Relaxed point defects in Ag2CuSbS4 (I-4)

Each is one defect in a periodic cell, named by the atoms that it adds and removes. Nearby atoms may have rearranged, and its site needn't be the most stable one. Unless it was free, the lattice is the bulk crystal's, which may come from another functional.

Ag in place of one Sb atom (Ag13Cu6S24Sb5, charge -4), loosely relaxed in r2SCAN+rVV10:
48
Lattice="2.8692 -8.6075 -5.3618 2.8692 8.6075 -5.3618 8.6075 -2.8692 5.3618" pbc="T T T"
Ag 5.745 -0.07 -10.665
Ag 6.1 -3.177 -7.981
Sb 8.622 -0.069 -8.049
Ag 5.607 2.943 -7.855
S 4.393 -4.47 -6.593
S 7.102 -1.293 -6.624
S 4.295 1.19 -6.557
Ag 8.609 -2.943 -5.522
Ag 2.88 -2.842 -5.38
Cu 11.433 -0.036 -5.369
Cu 5.641 -5.844 -5.27
Cu 5.762 -0.004 -5.316
Ag 8.588 2.891 -5.28
S 4.523 4.319 -4.32
S 6.974 1.438 -4.185
S 6.97 -4.375 -4.135
S 4.47 -1.389 -4.073
S 10.156 -1.371 -4.037
S 4.352 -7.123 -3.904
S 12.941 -4.48 -3.865
Ag 8.636 -5.818 -2.82
Ag 8.37 0.032 -2.795
Sb 5.752 -2.895 -2.685
Sb 11.521 -2.883 -2.748
Ag 2.967 0.262 -2.702
Sb 11.454 2.858 -2.674
Ag 5.678 2.932 -2.618
Ag 8.442 5.659 -2.557
S 1.516 -1.436 -1.465
S 9.99 -4.167 -1.378
S 9.835 1.638 -1.383
S 9.97 -9.963 -1.259
S 7.237 -7.336 -1.327
S 7.224 -1.626 -1.251
S 4.237 -4.045 -1.227
S 4.205 1.611 -1.138
S 7.294 4.077 -1.134
Ag 11.466 0.153 -0.162
Cu 8.646 -2.91 -0.051
Cu 2.737 -2.712 -0.064
Ag 5.78 0.119 -0.032
Cu 8.714 2.958 0.126
S 9.92 -1.439 1.126
S 9.872 -7.238 1.232
S 4.179 -1.509 1.225
S 7.37 -4.237 1.262
S 7.495 1.432 1.257
Sb 8.675 -0.083 2.72

Ag in place of one Sb atom (Ag13Cu6S24Sb5, charge -2, atomic moments summing to 1.6 μB), relaxed in r2SCAN+rVV10:
48
Lattice="2.8692 -8.6075 -5.3618 2.8692 8.6075 -5.3618 8.6075 -2.8692 5.3618" pbc="T T T"
Ag 5.861 -2.999 -8.086
Sb 8.616 -0.025 -8.024
Ag 5.724 2.891 -7.939
S 4.376 -4.478 -6.605
S 7.129 -1.293 -6.64
S 4.342 1.235 -6.557
Cu 5.738 -5.83 -5.374
Ag 8.669 -2.914 -5.394
Ag 2.882 -2.844 -5.371
Cu 11.467 -0.009 -5.364
Ag 8.543 2.823 -5.359
Ag 2.87 2.941 -5.358
Ag 14.315 -2.865 -5.34
Cu 5.793 0.001 -5.322
Cu 5.61 5.815 -5.325
S 6.982 -4.37 -4.155
S 4.492 4.322 -4.16
S 4.492 -1.404 -4.081
S 10.213 -1.381 -4.057
S 7.007 1.371 -4.109
S 4.442 -7.133 -4.019
S 12.801 -4.406 -4.02
Ag 8.644 -5.743 -2.761
Ag 8.528 0.01 -2.769
Sb 5.742 -2.911 -2.681
Sb 11.52 -2.87 -2.684
Sb 11.449 2.836 -2.684
Ag 2.898 0.026 -2.641
Ag 5.767 2.883 -2.624
Ag 8.603 5.712 -2.635
S 10.007 -9.86 -1.304
S 7.249 -7.324 -1.304
S 9.982 -4.119 -1.305
S 1.45 -1.559 -1.335
S 7.212 -1.604 -1.277
S 4.206 1.557 -1.283
S 9.936 1.594 -1.309
S 4.221 -4.058 -1.202
S 7.301 4.202 -1.245
Ag 5.681 0.031 -0.075
Cu 8.58 -2.842 0.002
Cu 8.611 2.931 -0.012
S 7.348 -4.287 1.248
S 7.38 1.456 1.195
S 9.885 -7.235 1.269
S 4.136 -1.479 1.276
S 9.878 -1.48 1.267
Sb 8.637 0.023 2.669

Ag in place of one Sb atom (Ag13Cu6S24Sb5, charge -3, atomic moments summing to 0.8 μB), loosely relaxed in r2SCAN+rVV10:
48
Lattice="2.8692 -8.6075 -5.3618 2.8692 8.6075 -5.3618 8.6075 -2.8692 5.3618" pbc="T T T"
Ag 5.982 -3.093 -8.086
Sb 8.621 -0.043 -8.028
Ag 5.685 2.937 -7.929
S 7.126 -1.315 -6.654
S 4.399 -4.47 -6.619
S 4.333 1.218 -6.589
Ag 8.67 -2.916 -5.416
Ag 2.902 -2.849 -5.389
Cu 5.788 -0.013 -5.364
Cu 11.468 -0.042 -5.365
Cu 5.671 -5.818 -5.296
Ag 8.588 2.864 -5.332
Ag 2.861 8.56 -5.331
S 4.54 4.303 -4.273
S 6.982 1.412 -4.197
S 6.984 -4.37 -4.136
S 4.493 -1.388 -4.09
S 4.396 -7.145 -3.966
S 10.168 -1.358 -4.035
S 12.853 -4.441 -3.943
Ag 8.64 -5.769 -2.757
Ag 8.446 0.077 -2.765
Sb 5.762 -2.884 -2.69
Sb 11.506 -2.874 -2.713
Ag 2.968 0.132 -2.663
Sb 11.438 2.843 -2.684
Ag 5.719 2.872 -2.651
Ag 8.503 5.672 -2.569
S 1.48 -1.498 -1.422
S 9.983 -9.939 -1.282
S 7.25 -7.341 -1.301
S 9.978 -4.122 -1.312
S 7.214 -1.582 -1.264
S 9.884 1.617 -1.311
S 4.25 -4.042 -1.233
S 4.208 1.59 -1.175
S 7.275 4.109 -1.176
Cu 2.737 -2.764 -0.066
Ag 11.487 0.103 -0.102
Cu 8.601 -2.83 -0.003
Ag 5.689 0.044 -0.008
Cu 8.633 2.929 0.095
S 9.88 -7.229 1.231
S 9.908 -1.447 1.228
S 7.405 1.427 1.247
S 7.355 -4.247 1.259
S 4.119 -1.518 1.278
Sb 8.647 -0.027 2.707

Ag in place of one Sb atom (Ag13Cu6S24Sb5, charge -1, atomic moments summing to 0.8 μB), relaxed in r2SCAN+rVV10:
48
Lattice="2.8692 -8.6075 -5.3618 2.8692 8.6075 -5.3618 8.6075 -2.8692 5.3618" pbc="T T T"
Ag 5.824 -3.005 -8.116
Sb 8.612 -0.011 -8.014
Ag 5.735 2.886 -7.954
S 7.115 -1.304 -6.651
S 4.397 -4.492 -6.596
S 4.325 1.249 -6.569
Ag 2.884 -2.86 -5.378
Ag 8.665 -2.899 -5.4
Ag 14.316 -2.873 -5.36
Cu 5.79 0.014 -5.353
Cu 11.484 -0.026 -5.371
Ag 8.528 2.802 -5.368
Cu 5.762 -5.829 -5.347
Ag 2.869 2.958 -5.34
Cu 5.633 5.784 -5.344
S 6.993 -4.352 -4.136
S 4.487 -1.395 -4.091
S 10.208 -1.38 -4.063
S 6.974 1.379 -4.108
S 4.512 4.321 -4.15
S 4.44 -7.139 -4.028
S 12.794 -4.391 -4.029
Ag 8.638 -5.753 -2.75
Ag 8.541 0.039 -2.792
Sb 5.752 -2.881 -2.685
Sb 11.503 -2.873 -2.677
Sb 11.458 2.851 -2.689
Ag 2.916 0.042 -2.635
Ag 5.772 2.891 -2.631
Ag 8.581 5.693 -2.647
S 10.01 -9.869 -1.314
S 7.25 -7.328 -1.282
S 9.977 -4.125 -1.298
S 1.472 -1.567 -1.324
S 7.222 -1.575 -1.278
S 4.228 1.569 -1.266
S 9.938 1.598 -1.303
S 4.249 -4.065 -1.223
S 7.295 4.197 -1.222
Ag 5.655 0.002 -0.055
Cu 8.575 -2.839 -0.001
Cu 8.614 2.918 -0.007
S 7.37 1.446 1.207
S 9.877 -7.235 1.275
S 7.335 -4.283 1.252
S 4.123 -1.486 1.296
S 9.88 -1.487 1.276
Sb 8.639 0.019 2.675

Cu in place of one S atom (Ag12Cu7S23Sb6, charge +1), loosely relaxed in r2SCAN+rVV10:
48
Lattice="2.8692 -8.6075 -5.3618 2.8692 8.6075 -5.3618 8.6075 -2.8692 5.3618" pbc="T T T"
Ag 5.892 -2.911 -8.031
Ag 5.731 2.853 -7.951
S 4.285 -4.356 -6.642
S 7.223 -1.28 -6.584
S 4.292 1.253 -6.598
Cu 5.464 -0.373 -5.624
Cu 5.612 -5.613 -5.353
Ag 8.726 -2.957 -5.398
Ag 2.892 3.028 -5.392
Cu 5.732 5.715 -5.246
S 7.027 -4.353 -4.166
S 4.428 -7.093 -4.073
S 12.797 -4.42 -4.078
S 10.298 -1.449 -4.132
S 4.576 4.231 -4.033
S 4.453 -1.292 -3.921
Cu 6.066 -0.005 -2.855
Sb 5.892 2.56 -2.823
Sb 5.73 -8.559 -2.683
Ag 8.561 -5.76 -2.671
Sb 5.706 -3.019 -2.686
Sb 11.52 -2.943 -2.705
Ag 8.512 5.737 -2.626
Ag 8.934 -0.216 -2.464
Ag 2.631 0.159 -2.54
S 7.173 4.023 -1.361
S 10.014 -9.897 -1.295
S 9.882 -4.021 -1.314
S 7.101 -1.49 -1.347
S 9.965 1.691 -1.321
S 4.144 1.763 -1.294
S 7.297 -7.435 -1.227
S 4.238 -4.175 -1.151
S 1.53 -1.659 -1.233
Ag 6.183 -5.485 -0.379
Ag 11.35 -5.629 -0.117
Ag 5.58 0.15 -0.072
Cu 8.569 -2.706 0.011
Ag 0.03 -0.019 -0.032
Cu 8.543 2.89 0.011
Cu 8.744 -8.623 0.077
S 9.873 -1.338 1.227
S 7.294 1.484 1.243
S 9.941 -7.179 1.302
S 7.374 -4.131 1.321
S 4.12 -1.433 1.294
Sb 8.634 -5.696 2.662
Sb 8.571 0.054 2.68

Cu in place of one S atom (Ag12Cu7S23Sb6, charge -1), loosely relaxed in r2SCAN+rVV10:
48
Lattice="2.8692 -8.6075 -5.3618 2.8692 8.6075 -5.3618 8.6075 -2.8692 5.3618" pbc="T T T"
Ag 5.786 -2.688 -7.862
S 4.27 1.489 -6.934
S 4.263 -4.361 -6.569
S 7.287 -1.139 -6.47
Cu 5.471 -0.121 -5.97
Ag 2.912 3.018 -5.425
Cu 5.616 -5.586 -5.255
Ag 2.935 -2.584 -5.34
Ag 8.468 -3.113 -5.225
Cu 5.793 5.471 -5.147
S 10.19 -1.435 -4.225
S 4.397 -0.836 -4.203
S 4.461 -7.152 -4.07
S 12.784 -4.351 -4.128
S 6.71 -4.21 -3.872
S 4.352 4.287 -3.835
Ag 8.541 -5.56 -2.81
Sb 11.469 -2.857 -2.797
Cu 6.061 -0.316 -2.842
Sb 5.787 2.579 -2.804
Sb 5.809 -8.632 -2.75
Ag 3.029 -5.471 -2.708
Ag 8.523 5.68 -2.642
Ag 8.795 -0.257 -2.457
Ag 2.708 0.14 -2.506
Sb 5.121 -3.021 -2.424
S 7.546 -7.522 -1.48
S 9.929 1.684 -1.391
S 10.107 -9.984 -1.316
S 9.946 -4.005 -1.343
S 7.039 -1.639 -1.301
S 7.067 4.099 -1.333
S 1.689 -1.815 -1.235
S 4.157 1.778 -1.176
S 4.262 -4.758 -0.673
Ag 6.455 -5.751 -0.326
Ag 0.206 -0.114 -0.127
Ag 5.651 0.125 -0.103
Cu 8.529 2.944 -0.06
Cu 8.794 -8.711 0.033
Cu 8.654 -2.714 0.004
S 9.974 -7.153 1.164
S 4.154 -1.531 1.185
S 7.313 1.54 1.238
S 7.465 -4.163 1.313
S 9.889 -1.313 1.272
Sb 8.704 -5.736 2.65
Sb 8.585 0.102 2.684

Cu in place of one Sb atom (Ag12Cu7S24Sb5, charge -4), relaxed in r2SCAN+rVV10:
48
Lattice="2.8692 -8.6075 -5.3618 2.8692 8.6075 -5.3618 8.6075 -2.8692 5.3618" pbc="T T T"
Ag 5.726 -0.034 -10.657
Ag 5.962 -2.965 -8.107
Ag 5.708 2.851 -7.951
S 4.389 -4.46 -6.671
S 7.076 -1.214 -6.61
S 4.37 1.255 -6.491
Ag 8.624 -2.944 -5.606
Cu 5.702 -5.821 -5.391
Ag 2.908 -2.844 -5.392
Cu 11.432 -0.001 -5.369
Ag 2.944 3.023 -5.362
Cu 5.645 5.752 -5.352
Cu 5.789 0.064 -5.21
Ag 8.562 2.832 -5.195
S 7.002 -4.373 -4.181
S 10.133 -1.431 -4.136
S 4.611 4.261 -4.072
S 4.451 -7.133 -4.025
S 12.753 -4.431 -4.009
S 4.475 -1.399 -4.042
S 6.923 1.488 -3.985
Ag 8.524 0.035 -2.772
Sb 5.8 -8.685 -2.703
Ag 8.627 -5.764 -2.747
Sb 5.754 -2.943 -2.685
Sb 11.521 -2.812 -2.694
Sb 11.5 2.814 -2.661
Cu 5.733 2.881 -2.668
Ag 2.934 0.134 -2.58
Ag 8.445 5.671 -2.569
S 4.299 1.739 -1.357
S 9.948 -9.958 -1.269
S 7.214 -7.283 -1.27
S 9.988 -4.114 -1.324
S 7.195 -1.602 -1.281
S 1.514 -1.543 -1.329
S 9.92 1.606 -1.288
S 7.161 3.993 -1.342
S 4.253 -4.133 -1.225
Ag 5.656 0.15 -0.104
Cu 8.574 -2.852 -0.008
Cu 8.545 2.925 -0.002
S 9.936 -7.28 1.223
S 4.238 -1.537 1.163
S 9.901 -1.452 1.214
S 7.376 1.438 1.219
S 7.382 -4.261 1.317
Sb 8.611 -0.043 2.693

Cu in place of one Sb atom (Ag12Cu7S24Sb5, charge -2, atomic moments summing to 1.7 μB), loosely relaxed in r2SCAN+rVV10:
48
Lattice="2.8692 -8.6075 -5.3618 2.8692 8.6075 -5.3618 8.6075 -2.8692 5.3618" pbc="T T T"
Ag 5.853 -2.977 -8.134
Sb 8.615 -0.006 -8.027
Ag 5.764 2.855 -7.973
S 4.369 -4.481 -6.632
S 7.106 -1.246 -6.638
S 4.343 1.262 -6.553
Ag 8.688 -2.934 -5.496
Cu 5.805 -5.785 -5.432
Ag 2.894 -2.848 -5.373
Cu 11.444 -0.014 -5.361
Ag 14.331 -2.879 -5.349
Cu 5.789 0.067 -5.283
Ag 8.516 2.793 -5.264
Ag 2.921 2.969 -5.283
Cu 5.645 5.729 -5.266
S 7.016 -4.347 -4.163
S 4.497 -7.12 -4.087
S 12.751 -4.401 -4.07
S 4.501 -1.402 -4.073
S 10.178 -1.411 -4.079
S 6.9 1.457 -3.975
S 4.594 4.235 -4.014
Ag 8.529 0.045 -2.778
Ag 8.638 -5.74 -2.741
Sb 5.744 -2.921 -2.68
Sb 11.517 -2.862 -2.681
Sb 11.479 2.831 -2.67
Cu 5.757 2.866 -2.654
Ag 2.921 0.043 -2.582
Ag 8.557 5.673 -2.589
S 4.306 1.684 -1.416
S 7.172 4.064 -1.384
S 9.986 -9.873 -1.299
S 7.222 -7.305 -1.277
S 9.986 -4.116 -1.297
S 1.5 -1.608 -1.287
S 7.202 -1.599 -1.281
S 9.966 1.595 -1.281
S 4.238 -4.098 -1.195
Ag 5.631 0.07 -0.13
Cu 8.539 2.93 -0.063
Cu 8.571 -2.842 0.003
S 7.347 1.454 1.184
S 9.888 -7.25 1.265
S 7.359 -4.289 1.277
S 4.148 -1.463 1.279
S 9.877 -1.485 1.281
Sb 8.612 0.016 2.658

Cu in place of one Sb atom (Ag12Cu7S24Sb5, charge -3, atomic moments summing to 0.9 μB), loosely relaxed in r2SCAN+rVV10:
48
Lattice="2.8692 -8.6075 -5.3618 2.8692 8.6075 -5.3618 8.6075 -2.8692 5.3618" pbc="T T T"
Ag 5.738 -0.049 -10.685
Ag 5.915 -3.024 -8.146
Sb 8.623 -0.016 -8.03
Ag 5.729 2.886 -7.959
S 7.103 -1.258 -6.651
S 4.389 -4.481 -6.641
S 4.335 1.263 -6.553
Ag 8.684 -2.933 -5.527
Cu 5.77 -5.796 -5.381
Ag 2.912 -2.851 -5.387
Cu 11.449 -0.034 -5.364
Cu 5.786 0.065 -5.314
Ag 2.936 3.004 -5.315
Cu 5.647 5.749 -5.348
Ag 8.547 2.812 -5.232
S 7.016 -4.345 -4.157
S 4.504 -1.387 -4.08
S 10.148 -1.402 -4.076
S 4.647 4.238 -4.082
S 4.464 -7.125 -4.044
S 12.755 -4.436 -4.037
S 6.883 1.483 -4.026
Ag 8.491 0.081 -2.775
Ag 8.636 -5.741 -2.743
Sb 5.758 -2.904 -2.686
Sb 11.514 -2.854 -2.697
Sb 11.47 2.83 -2.67
Cu 5.733 2.862 -2.666
Ag 2.967 0.093 -2.586
Ag 8.488 5.663 -2.552
S 9.979 -9.935 -1.28
S 7.231 -7.314 -1.279
S 9.99 -4.114 -1.3
S 1.509 -1.568 -1.345
S 7.203 -1.584 -1.268
S 9.939 1.595 -1.278
S 4.313 1.707 -1.348
S 7.156 4.011 -1.347
S 4.267 -4.092 -1.218
Ag 5.627 0.084 -0.092
Cu 8.583 -2.839 0.004
Cu 8.53 2.909 -0.019
S 9.893 -7.249 1.238
S 7.348 1.433 1.212
S 7.363 -4.268 1.285
S 4.132 -1.486 1.275
S 9.896 -1.465 1.262
Sb 8.613 -0.012 2.684

Cu in place of one Sb atom (Ag12Cu7S24Sb5, charge -1, atomic moments summing to 0.8 μB), relaxed in r2SCAN+rVV10:
48
Lattice="2.8692 -8.6075 -5.3618 2.8692 8.6075 -5.3618 8.6075 -2.8692 5.3618" pbc="T T T"
Ag 5.845 -2.982 -8.135
Sb 8.615 0.009 -8.02
Ag 5.771 2.856 -7.98
S 4.386 -4.482 -6.63
S 7.105 -1.255 -6.638
S 4.329 1.268 -6.572
Ag 8.691 -2.931 -5.487
Cu 5.81 -5.786 -5.421
Ag 2.897 -2.855 -5.373
Cu 11.457 -0.022 -5.367
Cu 5.784 0.077 -5.305
Ag 8.507 2.784 -5.281
Ag 2.92 2.976 -5.286
Cu 5.645 5.707 -5.278
S 7.02 -4.341 -4.152
S 4.493 -7.122 -4.089
S 12.757 -4.391 -4.071
S 4.496 -1.393 -4.076
S 10.182 -1.405 -4.079
S 6.881 1.466 -3.984
S 4.604 4.225 -4.012
Ag 8.529 0.062 -2.786
Ag 8.636 -5.749 -2.739
Sb 5.75 -2.901 -2.685
Sb 11.501 -2.87 -2.677
Sb 11.489 2.838 -2.679
Ag 2.92 0.055 -2.582
Cu 5.752 2.862 -2.648
Ag 8.542 5.664 -2.599
S 4.316 1.683 -1.396
S 7.168 4.058 -1.372
S 9.99 -9.876 -1.307
S 7.225 -7.304 -1.261
S 9.982 -4.125 -1.294
S 1.508 -1.612 -1.279
S 7.21 -1.576 -1.279
S 9.965 1.597 -1.28
S 4.255 -4.095 -1.207
Ag 5.615 0.045 -0.112
Cu 8.55 2.928 -0.061
Cu 8.57 -2.84 0.002
Ag 11.465 5.729 -0.001
S 7.346 1.449 1.187
S 9.888 -7.251 1.267
S 7.349 -4.284 1.283
S 4.132 -1.472 1.294
S 9.882 -1.488 1.284
Sb 8.615 0.014 2.663

Sb in place of one S atom (Ag12Cu6S23Sb7, charge -1), loosely relaxed in r2SCAN+rVV10:
48
Lattice="2.8692 -8.6075 -5.3618 2.8692 8.6075 -5.3618 8.6075 -2.8692 5.3618" pbc="T T T"
Ag 5.555 -2.98 -8.068
Ag 5.698 2.905 -7.965
S 7.121 -1.402 -6.791
S 4.222 -4.461 -6.566
S 4.497 1.24 -6.487
Cu 5.688 -0.304 -5.481
Ag 2.971 2.937 -5.419
Cu 5.624 -5.672 -5.306
Ag 8.549 -2.875 -5.322
Cu 5.781 5.68 -5.346
S 10.171 -1.387 -4.17
Sb 7.267 1.178 -4.25
S 4.433 -7.143 -4.056
S 6.922 -4.308 -4.071
S 12.721 -4.338 -4.111
S 4.361 -1.417 -4.075
S 4.465 4.409 -4.001
Ag 8.668 -5.62 -2.762
Sb 5.751 -8.637 -2.723
Sb 11.555 -2.741 -2.717
Sb 5.773 2.834 -2.713
Sb 11.488 2.844 -2.657
Ag 8.588 5.676 -2.694
Sb 5.679 -2.84 -2.647
Ag 2.862 0.052 -2.622
Ag 8.746 -0.19 -2.452
S 7.325 -7.341 -1.441
S 10.017 -4.051 -1.355
S 10 -9.921 -1.299
S 1.538 -1.654 -1.271
S 4.323 -4.196 -1.223
S 7.145 -1.629 -1.16
S 9.978 1.645 -1.223
S 4.166 1.735 -1.248
S 7.168 4.17 -1.237
Cu 8.571 -8.619 -0.074
Ag 5.659 0.112 -0.074
Ag 5.989 -5.674 -0.042
Ag 11.335 -5.703 0.02
Cu 8.705 -2.777 -0.014
Ag 0.036 -0.044 -0.017
Cu 8.539 2.904 0.018
S 4.162 -1.485 1.235
S 7.331 1.459 1.247
S 9.826 -7.283 1.284
S 7.483 -4.19 1.302
S 9.939 -1.402 1.26
Sb 8.581 -0.013 2.67

Sb in place of one Ag atom (Ag11Cu6S24Sb7, charge +2), relaxed in r2SCAN+rVV10:
48
Lattice="2.8692 -8.6075 -5.3618 2.8692 8.6075 -5.3618 8.6075 -2.8692 5.3618" pbc="T T T"
Ag 5.881 -2.948 -7.974
Sb 8.623 -0.123 -8.024
S 4.307 -4.405 -6.65
S 7.095 -1.247 -6.581
S 4.356 1.319 -6.609
Cu 5.597 -5.757 -5.401
Ag 8.547 -2.96 -5.368
Cu 5.685 0.033 -5.333
Cu 11.181 0.184 -5.311
Ag 2.839 2.818 -5.235
Ag 8.581 2.897 -5.208
Cu 5.943 5.569 -5.243
S 4.372 -7.29 -4.223
S 6.916 -4.42 -4.124
S 12.852 -4.324 -4.053
S 4.467 -1.39 -4.063
S 10.141 -1.414 -4.13
S 4.528 4.268 -4.056
S 7.004 1.341 -4.038
Ag 2.857 -5.779 -2.75
Ag 8.637 -5.716 -2.733
Sb 5.733 -2.911 -2.695
Sb 11.518 2.763 -2.69
Sb 11.458 -2.762 -2.649
Ag 2.865 -0.033 -2.619
Ag 8.618 -0.03 -2.611
Sb 5.78 2.826 -2.623
S 7.09 -7.214 -1.381
S 9.784 -9.513 -1.339
S 4.287 -4.255 -1.34
S 9.995 -4.105 -1.324
S 7.185 -1.642 -1.266
S 4.231 1.62 -1.256
S 7.262 4.193 -1.309
S 1.711 -1.852 -1.237
S 10.033 1.578 -1.248
Ag 11.464 -5.665 0.019
Cu 8.572 -2.891 -0.017
Ag 5.784 0.054 -0.031
Cu 8.703 2.99 -0.045
S 9.867 -7.245 1.199
S 7.391 1.586 1.169
S 7.409 -4.292 1.316
S 4.224 -1.498 1.265
S 9.81 -1.538 1.342
Sb 8.607 0.123 2.598
Ag 5.901 -2.823 2.725
Sb 8.536 -2.943 4.973

Sb in place of one Cu atom (Ag12Cu5S24Sb7, charge +2), loosely relaxed in r2SCAN+rVV10:
48
Lattice="2.8692 -8.6075 -5.3618 2.8692 8.6075 -5.3618 8.6075 -2.8692 5.3618" pbc="T T T"
Ag 5.795 -2.717 -8.02
S 7.596 -1.42 -6.772
S 4.296 1.439 -6.808
S 4.348 -4.351 -6.651
Sb 5.438 -0.497 -5.56
Ag 8.687 2.634 -5.367
Cu 5.57 -5.67 -5.332
Ag 2.943 -2.771 -5.261
Cu 5.686 5.621 -5.285
Ag 8.797 -3.208 -5.181
S 6.828 1.227 -4.264
S 10.196 -1.384 -4.179
S 4.451 -7.206 -4.133
S 6.88 -4.304 -4.072
S 12.787 -4.317 -4.147
S 4.407 4.296 -4.035
S 4.112 -1.407 -3.421
Sb 5.979 -8.549 -2.846
Ag 3.075 -5.602 -2.767
Sb 11.417 -2.885 -2.796
Ag 8.529 0.003 -2.805
Ag 8.701 -5.523 -2.727
Sb 5.653 2.807 -2.655
Sb 11.482 2.798 -2.698
Sb 5.738 -2.931 -2.454
Ag 2.456 0.3 -2.236
S 9.982 -9.823 -1.351
S 7.394 -7.286 -1.385
S 9.941 1.533 -1.377
S 7.293 4.077 -1.442
S 7.303 -1.595 -1.256
S 10.057 -4.039 -1.192
S 1.416 -1.745 -1.176
S 4.302 -4.242 -1.071
S 4.239 1.677 -1.111
Cu 8.67 2.906 -0.074
Cu 8.618 -8.576 -0.018
Ag 11.43 0.045 0.007
Ag 5.867 0.062 -0.035
Cu 8.564 -2.875 0.094
S 4.202 -1.49 1.09
S 7.339 -4.357 1.246
S 7.365 1.594 1.242
S 9.913 -7.248 1.255
S 9.837 -1.413 1.298
Ag 5.783 -2.835 2.574
Sb 8.585 0.115 2.665
Ag 8.589 -2.825 5.179

Sb in place of one Cu atom (Ag12Cu5S24Sb7, charge +1, atomic moments summing to 0.8 μB), relaxed in r2SCAN+rVV10:
48
Lattice="2.8692 -8.6075 -5.3618 2.8692 8.6075 -5.3618 8.6075 -2.8692 5.3618" pbc="T T T"
Ag 5.696 -2.857 -8.114
S 7.689 -1.566 -6.99
S 4.305 1.316 -6.73
S 4.264 -4.34 -6.615
Sb 5.545 -0.705 -5.7
Ag 8.649 2.544 -5.392
Cu 5.542 -5.632 -5.331
Ag 2.846 2.912 -5.318
Ag 2.858 -2.766 -5.19
Cu 5.715 5.621 -5.248
Ag 8.709 -3.03 -5.004
S 6.843 0.97 -4.495
S 4.463 -7.17 -4.07
S 6.816 -4.253 -4.061
S 12.824 -4.253 -4.149
S 10.233 -1.295 -4.069
S 4.442 4.285 -4.01
S 4.133 -1.353 -3.459
Sb 6.031 -8.555 -2.886
Ag 8.676 -5.485 -2.763
Sb 11.422 -2.887 -2.767
Ag 8.428 0.053 -2.797
Ag 2.997 -5.641 -2.671
Sb 11.457 2.788 -2.68
Sb 5.84 2.843 -2.634
Sb 5.682 -2.879 -2.437
Ag 2.518 0.33 -2.22
S 9.985 -9.88 -1.388
S 7.446 -7.305 -1.418
S 9.918 1.519 -1.352
S 10.032 -4.04 -1.19
S 1.438 -1.76 -1.199
S 7.299 -1.604 -1.223
S 7.265 4.276 -1.217
S 4.244 1.805 -1.131
S 4.305 -4.252 -1.041
Ag 5.899 0.198 -0.162
Cu 8.701 2.96 -0.078
Cu 8.663 -8.63 -0.048
Cu 8.53 -2.905 0.137
S 4.262 -1.427 0.98
S 7.288 -4.409 1.243
S 7.392 1.632 1.243
S 9.892 -7.281 1.289
S 9.821 -1.421 1.304
Ag 5.683 -2.873 2.56
Sb 8.563 0.112 2.657
Ag 8.685 -2.795 5.166
